Relaxed structures from a DFT study of interstitial H at the threading mixed (a+c) dislocation in GaN (P63mc)

They can include metastable forms and reference structures, such as a clean host or a free molecule. Learned potentials proposed many of the starting structures, and made any amorphous part.

The defect in the dipole's cell (Ga336HN336, net moment 1 μB), relaxed in r2SCAN:
673
Lattice="19.2073 -19.3712 2.4399 18.9034 19.3712 -3.2153 0 0 10.3674" pbc="T T T"
N 21.733 9.21 -1.768
N 17.016 11.965 -1.801
N 23.365 11.991 -1.782
N 20.211 11.973 -1.726
N 15.64 14.8 -1.708
N 18.808 14.753 -1.608
N 21.966 14.757 -1.61
Ga 28.052 7.449 -1.527
Ga 13.728 10.107 -1.488
Ga 15.318 7.265 -1.351
Ga 26.467 10.162 -1.378
N 20.659 17.534 -1.399
N 17.487 17.561 -1.388
Ga 26.623 4.72 -1.161
Ga 24.925 7.424 -1.216
Ga 16.933 10.092 -1.227
Ga 23.321 10.155 -1.175
Ga 15.423 12.916 -1.219
Ga 24.963 12.915 -1.178
Ga 18.567 7.336 -1.126
Ga 21.771 7.384 -1.087
Ga 20.144 10.122 -1.125
Ga 18.628 12.886 -1.078
Ga 21.81 12.903 -1.065
Ga 23.508 4.653 -0.965
Ga 28.586 2.094 -0.854
Ga 20.337 4.608 -0.925
Ga 17.255 15.683 -0.933
Ga 20.417 15.669 -0.9
Ga 25.427 1.94 -0.752
Ga 22.283 1.87 -0.672
Ga 19.113 18.45 -0.677
Ga 35.344 0.964 -0.611
Ga 32.203 1.245 -0.632
Ga 19.13 1.822 -0.646
Ga 27.251 -0.73 -0.444
N 32.576 4.777 -0.391
N 7.092 4.648 -0.27
Ga 12.851 0.538 -0.129
Ga 34.173 3.772 -0.124
N 10.366 4.58 -0.096
Ga 9.89 0.843 0.038
N 8.875 7.406 -0.049
Ga 3.583 0.921 0.069
Ga 6.744 0.915 0.051
N 10.546 10.218 0.136
N 29.559 4.802 0.238
Ga 16.781 -3.802 0.297
Ga 5.456 3.7 0.273
Ga 8.664 3.668 0.343
N 12.133 7.319 0.253
N 13.738 4.399 0.426
N 27.989 7.472 0.412
Ga 7.22 6.477 0.461
N 13.763 10.129 0.488
N 31.779 -4.538 0.608
Ga 11.936 3.574 0.572
N 15.348 7.261 0.621
N 26.419 10.184 0.566
N 12.206 -4.774 0.717
Ga 31.192 4.082 0.693
Ga 10.436 6.415 0.661
N 24.901 7.42 0.73
N 16.945 10.102 0.738
Ga 15.401 -6.592 0.817
N 26.596 4.694 0.781
N 18.58 7.32 0.836
N 20.137 10.128 0.831
N 23.295 10.166 0.775
N 15.422 12.94 0.755
N 24.914 12.948 0.771
N 10.653 -7.439 0.875
Ga 31.416 -6.433 0.906
N 17.131 4.496 0.927
Ga 29.615 6.605 0.862
N 21.769 7.373 0.866
Ga 12.094 9.194 0.916
N 18.612 12.908 0.883
N 21.778 12.927 0.888
N 20.361 4.578 1.034
N 23.518 4.628 0.985
Ga 13.685 6.28 1.047
Ga 28.031 9.273 1.048
N 17.226 15.719 1.031
H 30.952 -4.122 1.078
N 33.517 -1.698 1.057
N 28.643 2.013 1.097
N 20.375 15.704 1.056
N 7.568 -7.388 1.234
Ga 13.848 -4.064 1.175
N 25.47 1.892 1.206
Ga 15.314 9.137 1.242
Ga 13.778 11.956 1.204
Ga 12.285 -6.586 1.324
N 9.239 -4.667 1.266
N 35.371 1.014 1.349
N 32.25 1.312 1.308
N 16.003 1.64 1.341
N 19.156 1.779 1.313
N 22.314 1.837 1.284
Ga 26.512 6.534 1.291
Ga 24.896 9.247 1.336
N 19.073 18.49 1.277
Ga 33.332 -3.586 1.404
N 30.299 -0.525 1.354
Ga 28.199 3.839 1.367
Ga 16.971 6.383 1.419
Ga 18.541 9.183 1.433
Ga 16.99 11.953 1.418
Ga 10.705 -9.242 1.487
N 6.185 -4.608 1.505
N 27.31 -0.805 1.498
Ga 20.204 6.443 1.548
Ga 23.382 6.48 1.505
Ga 21.74 9.219 1.464
Ga 20.196 11.966 1.502
Ga 23.367 11.988 1.453
Ga 15.612 14.77 1.542
N 11.207 -1.985 1.56
N 21.054 -0.963 1.618
N 24.2 -0.915 1.553
Ga 15.591 3.512 1.577
Ga 25.133 3.744 1.643
Ga 18.78 14.734 1.624
Ga 21.946 14.743 1.622
N 29.276 -3.469 1.682
N 8.072 -1.848 1.69
N 14.758 -1.364 1.692
N 17.887 -1.057 1.699
Ga 18.808 3.647 1.731
Ga 21.996 3.698 1.742
Ga 9.18 -6.505 1.776
Ga 10.841 -3.823 1.845
N 4.917 -1.831 1.777
Ga 35.166 -0.864 1.788
N 12.831 0.571 1.801
N 34.15 3.853 1.81
Ga 17.469 17.535 1.838
Ga 20.634 17.513 1.83
N 22.987 -3.71 1.882
N 26.154 -3.663 1.866
Ga 32.11 -0.618 1.869
Ga 27.131 1.061 1.916
N 19.85 -3.751 1.984
N 3.61 0.944 2.024
N 6.77 0.943 2.006
N 9.904 0.886 1.989
Ga 20.792 0.91 2.042
Ga 23.951 0.956 1.986
Ga 30.355 1.449 1.966
N 23.08 -14.724 2.13
N 24.812 -6.464 2.117
Ga 7.787 -3.707 2.14
Ga 17.66 0.83 2.085
Ga 33.852 1.999 2.125
N 19.908 -14.727 2.195
N 23.274 -9.23 2.241
N 21.618 -6.493 2.153
N 16.761 -3.884 2.233
Ga 28.994 -1.659 2.162
Ga 14.653 0.577 2.241
N 5.482 3.724 2.231
N 21.637 -11.985 2.264
N 24.838 -11.965 2.252
N 20.096 -9.254 2.341
N 26.498 -9.192 2.311
N 18.472 -6.544 2.348
N 28.076 -6.399 2.27
Ga 4.664 -3.69 2.272
Ga 22.687 -1.838 2.322
Ga 25.841 -1.78 2.267
N 8.696 3.704 2.306
N 16.789 -14.667 2.382
N 18.481 -11.976 2.424
Ga 19.536 -1.886 2.405
Ga 12.881 -1.401 2.4
Ga 9.716 -1 2.389
N 7.245 6.496 2.422
Ga 19.621 -18.454 2.547
Ga 16.383 -2.038 2.515
Ga 3.372 -0.921 2.511
Ga 6.538 -0.927 2.463
N 11.968 3.602 2.529
N 31.075 3.761 2.505
N 16.942 -9.263 2.604
Ga 21.465 -4.627 2.646
Ga 24.622 -4.583 2.588
Ga 27.9 -4.46 2.584
N 10.473 6.437 2.628
Ga 21.486 -15.684 2.733
N 15.344 -11.942 2.74
Ga 11.569 1.703 2.72
Ga 2.059 1.847 2.75
Ga 8.395 1.823 2.735
Ga 5.226 1.855 2.725
Ga 18.344 -15.683 2.843
Ga 23.237 -7.372 2.808
N 15.343 -6.564 2.756
Ga 18.376 -4.689 2.831
N 29.554 6.541 2.799
Ga 20.07 -12.923 2.938
Ga 23.232 -12.905 2.853
Ga 21.702 -10.156 2.924
Ga 24.883 -10.118 2.901
Ga 20.087 -7.416 2.925
Ga 26.45 -7.308 2.858
N 31.43 -6.383 2.873
Ga 32.681 4.679 2.855
N 12.129 9.202 2.888
Ga 28.094 -10.102 3.048
N 13.795 -9.244 2.998
N 13.728 -3.778 2.992
Ga 7.11 4.621 2.952
N 13.742 6.298 3.025
N 27.981 9.243 2.988
Ga 18.557 -10.17 3.105
Ga 10.368 4.536 3.116
Ga 16.945 -12.894 3.17
N 12.213 -11.897 3.184
Ga 16.97 -7.446 3.217
Ga 29.689 -7.269 3.196
N 26.457 6.489 3.234
Ga 8.86 7.391 3.168
N 15.33 9.16 3.211
N 13.746 12.05 3.169
N 12.222 -6.528 3.263
Ga 15.316 -4.726 3.313
N 33.297 -3.554 3.349
N 28.104 3.743 3.305
N 24.867 9.232 3.282
Ga 10.499 10.21 3.35
Ga 15.42 -10.149 3.434
N 10.648 -9.208 3.428
N 16.991 6.373 3.384
N 18.548 9.186 3.393
N 21.73 9.211 3.416
N 16.991 11.981 3.382
N 23.36 11.992 3.402
N 15.54 3.52 3.52
Ga 29.705 4.744 3.481
N 20.192 6.423 3.504
N 23.347 6.449 3.454
Ga 12.088 7.299 3.462
N 20.2 11.978 3.459
N 15.526 14.826 3.5
Ga 13.839 -12.808 3.581
N 25.07 3.688 3.588
N 18.77 14.76 3.583
N 21.953 14.759 3.575
Ga 13.846 -7.45 3.658
N 9.118 -6.463 3.719
Ga 31.819 -4.683 3.703
N 35.136 -0.83 3.743
N 18.769 3.618 3.689
N 21.947 3.656 3.695
Ga 13.767 4.416 3.659
Ga 28.052 7.447 3.656
Ga 13.701 10.14 3.708
N 10.744 -3.738 3.78
N 32.104 -0.613 3.806
Ga 15.312 7.277 3.833
Ga 26.466 10.161 3.806
N 20.651 17.534 3.786
N 17.472 17.562 3.795
Ga 12.275 -10.111 3.856
N 23.892 0.902 3.941
N 27.077 0.992 3.872
N 30.293 1.331 3.903
Ga 12.357 -4.729 3.963
N 17.612 0.788 4.034
N 20.74 0.861 3.995
Ga 26.625 4.715 4.023
Ga 24.925 7.423 3.968
Ga 16.923 10.103 3.957
Ga 23.319 10.155 4.009
Ga 15.385 12.929 3.971
Ga 24.96 12.915 4.006
Ga 10.72 -7.419 4.12
N 7.718 -3.656 4.085
N 28.96 -1.766 4.138
N 33.848 2.072 4.075
Ga 17.089 4.548 4.14
Ga 18.564 7.34 4.058
Ga 21.771 7.384 4.096
Ga 20.14 10.125 4.059
Ga 18.612 12.89 4.109
Ga 21.804 12.904 4.119
N 4.609 -3.65 4.223
N 25.798 -1.841 4.22
N 14.615 0.549 4.174
Ga 23.512 4.648 4.218
N 22.637 -1.891 4.276
Ga 33.501 -1.737 4.299
N 12.825 -1.325 4.335
N 9.656 -0.947 4.348
Ga 28.597 2.082 4.334
Ga 20.338 4.608 4.258
Ga 17.199 15.692 4.258
Ga 20.398 15.67 4.286
N 19.485 -1.941 4.359
N 6.48 -0.88 4.419
Ga 25.445 1.92 4.43
N 19.647 -18.425 4.503
Ga 7.594 -7.388 4.475
Ga 9.269 -4.693 4.51
N 24.597 -4.628 4.542
N 16.38 -2.118 4.465
N 3.321 -0.88 4.465
Ga 32.203 1.236 4.549
Ga 19.133 1.821 4.538
Ga 22.29 1.866 4.511
Ga 19.103 18.448 4.508
N 21.415 -4.671 4.596
N 27.882 -4.554 4.572
Ga 30.307 -0.539 4.604
Ga 35.349 0.966 4.575
Ga 15.983 1.714 4.564
N 21.506 -15.662 4.686
Ga 6.179 -4.624 4.742
Ga 27.328 -0.8 4.716
N 11.506 1.789 4.677
N 2.012 1.887 4.703
N 5.182 1.895 4.679
N 8.356 1.872 4.692
N 18.352 -15.651 4.792
N 23.243 -12.89 4.807
N 23.213 -7.392 4.763
N 26.45 -7.338 4.824
N 18.298 -4.748 4.775
Ga 11.155 -2.073 4.794
Ga 21.038 -0.926 4.845
Ga 24.193 -0.885 4.785
N 32.578 4.779 4.792
N 20.063 -12.908 4.887
N 21.687 -10.156 4.874
N 24.889 -10.119 4.859
N 20.04 -7.437 4.872
Ga 8.041 -1.882 4.917
Ga 14.732 -1.284 4.93
Ga 17.871 -0.996 4.922
N 7.093 4.649 4.914
N 18.521 -10.17 5.049
N 28.125 -10.1 5.016
Ga 4.89 -1.852 5.006
N 16.917 -12.872 5.112
Ga 22.98 -3.677 5.108
Ga 26.172 -3.63 5.071
Ga 12.852 0.539 5.055
Ga 34.172 3.771 5.059
N 10.367 4.581 5.088
N 8.876 7.409 5.136
N 16.9 -7.478 5.159
N 29.742 -7.272 5.168
N 15.197 -4.819 5.249
Ga 19.843 -3.712 5.217
Ga 29.373 -3.489 5.248
Ga 9.89 0.844 5.222
Ga 6.745 0.916 5.235
Ga 18.105 -17.513 5.259
Ga 24.795 -6.428 5.346
Ga 3.584 0.922 5.253
N 10.545 10.231 5.325
Ga 19.961 -14.76 5.43
Ga 23.116 -14.749 5.359
N 15.364 -10.167 5.375
Ga 21.618 -6.464 5.385
N 29.558 4.806 5.419
N 12.132 7.326 5.437
N 13.773 -12.848 5.52
Ga 21.667 -11.993 5.497
Ga 24.847 -11.972 5.477
Ga 23.279 -9.215 5.471
Ga 26.48 -9.181 5.531
Ga 28.026 -6.364 5.482
N 31.398 -4.408 5.5
Ga 16.785 -3.802 5.48
Ga 5.456 3.7 5.457
Ga 8.665 3.669 5.527
Ga 16.863 -14.717 5.622
Ga 20.122 -9.244 5.578
N 13.77 -7.485 5.597
Ga 18.494 -6.515 5.589
N 13.738 4.403 5.61
Ga 7.221 6.478 5.645
N 27.989 7.474 5.596
Ga 18.532 -11.994 5.663
N 13.749 10.162 5.674
N 26.419 10.185 5.749
N 12.212 -10.14 5.795
Ga 16.99 -9.273 5.846
Ga 11.937 3.576 5.755
Ga 10.437 6.418 5.845
N 15.344 7.272 5.804
N 12.207 -4.774 5.9
Ga 31.192 4.09 5.875
N 24.899 7.422 5.913
N 16.942 10.11 5.921
N 15.418 12.95 5.933
Ga 15.409 -11.979 5.982
Ga 15.402 -6.592 6.001
N 26.594 4.699 5.963
Ga 29.615 6.609 6.045
N 18.578 7.324 6.019
N 21.767 7.376 6.049
N 20.135 10.131 6.015
N 23.294 10.167 5.959
N 24.913 12.948 5.954
N 10.653 -7.439 6.058
Ga 31.299 -6.294 6.086
N 17.128 4.499 6.11
Ga 12.094 9.206 6.099
N 18.605 12.91 6.067
N 21.775 12.928 6.072
Ga 13.852 -9.274 6.241
N 20.359 4.58 6.217
N 23.515 4.631 6.168
Ga 13.684 6.285 6.23
Ga 28.031 9.275 6.232
N 17.186 15.721 6.212
N 20.362 15.704 6.239
N 33.483 -1.699 6.254
N 28.639 2.023 6.283
Ga 13.742 12.03 6.35
Ga 12.282 -11.937 6.427
N 7.566 -7.388 6.418
N 9.237 -4.667 6.449
Ga 13.849 -4.064 6.357
N 25.46 1.901 6.384
Ga 15.306 9.155 6.419
Ga 12.285 -6.586 6.508
N 30.279 -0.514 6.53
N 35.364 1.01 6.534
N 32.243 1.319 6.49
N 16.002 1.642 6.525
N 19.155 1.78 6.496
N 22.311 1.839 6.467
Ga 28.198 3.849 6.548
Ga 26.511 6.537 6.474
Ga 24.895 9.249 6.519
N 19.063 18.489 6.461
Ga 33.122 -3.577 6.576
Ga 16.968 6.389 6.601
Ga 18.537 9.187 6.615
Ga 21.737 9.221 6.647
Ga 16.979 11.962 6.6
Ga 23.365 11.99 6.636
Ga 10.704 -9.243 6.671
N 6.18 -4.608 6.689
N 11.206 -1.985 6.744
N 24.192 -0.911 6.737
N 27.281 -0.783 6.655
Ga 20.202 6.445 6.731
Ga 23.38 6.483 6.688
Ga 20.192 11.969 6.685
Ga 15.529 14.782 6.691
N 21.05 -0.961 6.8
Ga 15.59 3.514 6.76
Ga 25.129 3.75 6.823
Ga 18.755 14.739 6.8
Ga 21.938 14.744 6.804
N 8.07 -1.848 6.874
N 14.758 -1.364 6.875
N 17.886 -1.055 6.882
Ga 18.807 3.649 6.914
Ga 21.994 3.7 6.924
Ga 9.178 -6.506 6.96
Ga 10.841 -3.824 7.029
N 26.118 -3.662 7.024
N 4.914 -1.831 6.961
Ga 35.147 -0.87 6.975
N 12.831 0.571 6.984
N 34.149 3.853 6.993
Ga 17.454 17.532 7.018
Ga 20.627 17.513 7.012
N 22.976 -3.708 7.062
N 29.178 -3.419 7.101
Ga 32.085 -0.604 7.059
Ga 27.114 1.077 7.085
Ga 30.351 1.469 7.15
N 18.059 -17.466 7.213
N 19.846 -3.75 7.167
N 3.608 0.943 7.208
N 6.769 0.943 7.189
N 9.903 0.886 7.173
Ga 20.79 0.912 7.225
Ga 23.946 0.96 7.168
N 23.081 -14.724 7.314
N 21.616 -6.493 7.337
N 24.809 -6.465 7.305
Ga 7.784 -3.707 7.323
Ga 17.659 0.831 7.268
Ga 33.849 1.999 7.307
N 19.909 -14.727 7.379
N 21.637 -11.985 7.448
N 24.838 -11.966 7.435
N 23.273 -9.231 7.425
N 28.062 -6.405 7.45
N 16.76 -3.883 7.416
Ga 25.828 -1.778 7.441
Ga 28.931 -1.577 7.364
Ga 14.652 0.578 7.425
N 5.482 3.723 7.415
N 20.096 -9.254 7.525
N 26.496 -9.196 7.493
N 18.471 -6.543 7.532
Ga 4.657 -3.691 7.457
Ga 22.68 -1.837 7.503
N 8.696 3.704 7.49
N 16.789 -14.667 7.565
N 18.481 -11.976 7.607
Ga 19.533 -1.885 7.588
Ga 12.881 -1.401 7.583
Ga 9.715 -1.001 7.572
Ga 6.536 -0.928 7.647
N 7.246 6.496 7.606
Ga 19.625 -18.453 7.732
Ga 16.382 -2.038 7.698
Ga 3.367 -0.922 7.696
N 11.968 3.601 7.713
N 31.072 3.766 7.685
N 16.942 -9.262 7.787
Ga 21.457 -4.627 7.828
Ga 24.598 -4.583 7.766
Ga 27.783 -4.489 7.784
N 10.473 6.435 7.811
Ga 21.487 -15.684 7.917
N 15.344 -11.941 7.924
N 15.343 -6.563 7.939
Ga 11.568 1.702 7.903
Ga 2.057 1.846 7.934
Ga 8.394 1.822 7.919
Ga 5.225 1.854 7.908
Ga 18.345 -15.682 8.027
Ga 23.232 -12.906 8.036
Ga 23.234 -7.374 7.992
Ga 26.447 -7.317 8.046
Ga 18.374 -4.689 8.015
Ga 32.68 4.678 8.04
N 29.554 6.543 7.983
Ga 20.07 -12.923 8.122
Ga 21.701 -10.157 8.107
Ga 24.882 -10.12 8.085
Ga 20.086 -7.416 8.109
N 31.399 -6.262 8.067
Ga 7.11 4.621 8.135
N 12.134 9.197 8.073
Ga 28.096 -10.096 8.231
N 13.795 -9.243 8.181
N 13.728 -3.777 8.174
N 13.743 6.294 8.209
N 27.982 9.244 8.172
Ga 18.557 -10.17 8.288
Ga 10.368 4.535 8.299
N 13.817 11.989 8.326
Ga 16.945 -12.894 8.354
N 12.214 -11.896 8.367
Ga 16.97 -7.446 8.401
Ga 29.707 -7.239 8.372
N 12.222 -6.527 8.447
N 26.457 6.493 8.418
Ga 8.861 7.391 8.351
N 15.349 9.138 8.39
Ga 15.315 -4.725 8.497
N 33.156 -3.568 8.546
N 28.102 3.755 8.487
N 24.868 9.232 8.465
Ga 10.502 10.207 8.529
Ga 15.421 -10.149 8.618
N 10.648 -9.207 8.612
N 16.996 6.367 8.566
N 23.347 6.452 8.637
Ga 12.088 7.294 8.645
N 18.556 9.179 8.576
N 15.539 3.519 8.703
Ga 29.706 4.747 8.666
N 20.194 6.421 8.688
Ga 13.84 -12.806 8.765
Ga 13.846 -7.449 8.841
N 25.064 3.7 8.77
Ga 13.766 4.412 8.842
N 9.118 -6.462 8.902
N 35.12 -0.832 8.926
N 18.769 3.617 8.873
N 21.945 3.659 8.878
Ga 12.276 -10.11 9.039
Ga 31.435 -4.417 8.983
N 10.743 -3.738 8.964
N 32.083 -0.599 8.996
N 27.048 1.029 9.046
Ga 12.357 -4.728 9.146
N 23.882 0.91 9.124
N 30.291 1.358 9.09
N 17.609 0.788 9.217
N 20.734 0.862 9.178
Ga 10.72 -7.418 9.303
N 7.717 -3.657 9.269
N 28.854 -1.597 9.303
N 33.848 2.075 9.257
Ga 17.09 4.544 9.324
N 4.605 -3.65 9.407
N 25.767 -1.828 9.402
N 14.613 0.549 9.357
N 19.477 -1.941 9.543
N 22.62 -1.89 9.457
Ga 33.472 -1.747 9.462
N 12.824 -1.325 9.518
N 9.655 -0.947 9.531
N 16.376 -2.118 9.648
N 3.317 -0.881 9.649
N 6.478 -0.88 9.602
N 19.644 -18.427 9.688
Ga 7.593 -7.387 9.659
Ga 9.268 -4.692 9.694
N 24.549 -4.629 9.724
N 27.707 -4.571 9.734
Ga 15.981 1.714 9.748
N 21.397 -4.674 9.779
Ga 30.29 -0.503 9.801
N 21.505 -15.663 9.87
N 23.211 -7.395 9.947
Ga 6.176 -4.623 9.925
N 11.505 1.788 9.861
N 2.01 1.886 9.887
N 5.181 1.894 9.863
N 8.355 1.871 9.875
N 18.351 -15.653 9.976
N 23.243 -12.891 9.991
N 24.89 -10.12 10.043
N 26.455 -7.342 10.012
N 18.291 -4.75 9.959
Ga 11.154 -2.073 9.978
Ga 21.027 -0.924 10.03
Ga 24.167 -0.877 9.967
N 20.063 -12.909 10.071
N 21.686 -10.157 10.058
N 20.038 -7.439 10.056
Ga 29.118 -3.348 10.142
Ga 8.04 -1.882 10.101
Ga 14.729 -1.285 10.114
Ga 17.866 -0.996 10.106
N 18.521 -10.171 10.233
N 28.128 -10.098 10.199
Ga 4.887 -1.852 10.189
N 16.917 -12.872 10.295
N 16.899 -7.479 10.343
Ga 22.951 -3.675 10.296
Ga 26.088 -3.617 10.279
Ga 18.101 -17.515 10.443
N 29.771 -7.255 10.358
N 15.194 -4.819 10.433
Ga 19.833 -3.712 10.402
Ga 23.115 -14.75 10.543
Ga 24.792 -6.429 10.526
Ga 19.96 -14.761 10.613
N 15.364 -10.167 10.559
Ga 21.615 -6.466 10.569
N 13.773 -12.848 10.704
Ga 21.667 -11.994 10.681
Ga 24.847 -11.972 10.661
Ga 23.278 -9.217 10.655
Ga 26.48 -9.181 10.716
Ga 28.026 -6.348 10.671
Ga 16.863 -14.718 10.806
Ga 18.532 -11.995 10.846
Ga 20.122 -9.245 10.762
N 13.77 -7.485 10.781
Ga 18.492 -6.515 10.773
N 12.213 -10.14 10.978
Ga 16.99 -9.273 11.029
Ga 15.409 -11.979 11.166
Ga 13.853 -9.274 11.425
Ga 12.283 -11.936 11.61
N 18.055 -17.467 12.397
